Relaxed surfaces of SiBSc7Pd39Sn8 (Imm2)

Miller indices refer to the conventional cell with roughly a = 11.5 Å, b = 14.5 Å, c = 11.4 Å. A slab's termination, or an adsorbate's site, needn't be the most stable one. Unless it was free, the lattice is the bulk crystal's, which may come from another functional.

A (010) slab (2 B, 78 Pd, 14 Sc, 2 Si and 16 Sn atoms), relaxed in r2SCAN with the first 40 atoms held:
112
Lattice="11.3791 0 0 0 11.3864 0 0 0 29.7267" pbc="T T F"
Pd 4.333 4.219 12.813
Pd 7.046 4.219 12.813
Pd 4.281 7.072 13.048
Pd 7.098 7.072 13.048
Pd 1.432 4.229 13.141
Pd 9.947 4.229 13.141
Pd 1.414 9.95 13.116
Pd 9.965 9.95 13.116
Pd 4.265 9.979 13.142
Pd 7.114 9.979 13.142
Pd 1.414 1.384 13.162
Pd 4.262 1.411 13.164
Pd 7.117 1.411 13.164
Pd 9.965 1.384 13.162
Pd 1.411 7.117 13.196
Pd 9.968 7.117 13.196
Sn 5.69 2.934 14.803
Sn 2.901 5.63 14.815
Sn 8.478 5.63 14.815
Sn 5.69 8.507 14.83
Sn 0 2.813 14.897
Sn 0 8.628 14.924
Sn 2.788 11.323 14.911
Sn 8.591 11.323 14.911
Pd 4.279 1.423 16.53
Pd 7.1 1.423 16.53
Pd 1.425 4.286 16.584
Pd 4.276 4.257 16.61
Pd 7.103 4.257 16.61
Pd 9.955 4.286 16.584
Pd 1.427 7.104 16.562
Pd 4.275 7.078 16.565
Pd 7.104 7.078 16.565
Pd 9.952 7.104 16.562
Pd 4.257 9.922 16.586
Pd 7.122 9.922 16.586
Pd 1.409 1.379 16.678
Pd 9.97 1.379 16.678
Pd 1.356 9.912 16.914
Pd 10.023 9.912 16.914
Sn 0 2.971 7.544
Sn 0 8.462 7.546
Sn 3 0.04 7.579
Sn 8.379 0.04 7.579
Pd 1.41 1.413 9.155
Pd 9.969 1.413 9.155
Pd 1.482 7.067 9.214
Pd 9.897 7.067 9.214
Pd 1.432 9.968 9.16
Pd 9.947 9.968 9.16
Pd 4.333 1.546 9.331
Pd 7.046 1.546 9.331
Pd 1.518 4.283 9.263
Pd 9.861 4.283 9.263
Pd 4.318 9.92 9.269
Pd 7.061 9.92 9.269
Pd 4.276 7.08 9.414
Pd 7.103 7.08 9.414
Pd 4.353 4.257 9.676
Pd 7.026 4.257 9.676
Sc 0 5.686 11.15
Si 5.69 6.193 11.122
Pd 0 8.519 11.146
Sc 0 11.374 11.139
Sc 5.69 0.081 11.177
Sc 2.747 2.738 11.18
Sc 8.632 2.738 11.18
Pd 0 2.821 11.163
B 5.69 3.816 11.158
Pd 2.718 5.732 11.225
Pd 8.661 5.732 11.225
Sc 2.806 8.556 11.155
Pd 5.69 8.636 11.216
Sc 8.573 8.556 11.155
Pd 2.849 11.379 11.158
Pd 8.531 11.379 11.158
Pd 2.971 0.039 18.502
Pd 8.408 0.039 18.502
Pd 0 2.942 18.511
Sc 0 5.774 18.55
Sc 2.942 8.431 18.547
Sc 8.437 8.431 18.547
Si 0 0.5 18.604
Pd 5.69 2.825 18.581
Sc 2.884 2.863 18.572
Sc 8.495 2.863 18.572
Pd 2.841 5.686 18.568
Sc 5.69 5.68 18.588
Pd 8.538 5.686 18.568
Pd 5.69 8.514 18.564
B 0 9.509 18.569
Sc 5.69 11.38 18.577
Pd 1.337 9.95 20.05
Pd 10.042 9.95 20.05
Pd 1.413 1.387 20.313
Pd 9.966 1.387 20.313
Pd 1.356 7.239 20.396
Pd 10.023 7.239 20.396
Pd 4.208 1.374 20.513
Pd 7.171 1.374 20.513
Pd 1.371 4.227 20.458
Pd 10.008 4.227 20.458
Pd 4.171 9.976 20.463
Pd 7.208 9.976 20.463
Pd 4.257 4.275 20.566
Pd 7.122 4.275 20.566
Pd 4.279 7.107 20.572
Pd 7.1 7.107 20.572
Sn 2.69 5.733 22.148
Sn 8.689 5.733 22.148
Sn 5.69 2.769 22.18
Sn 5.69 8.664 22.183
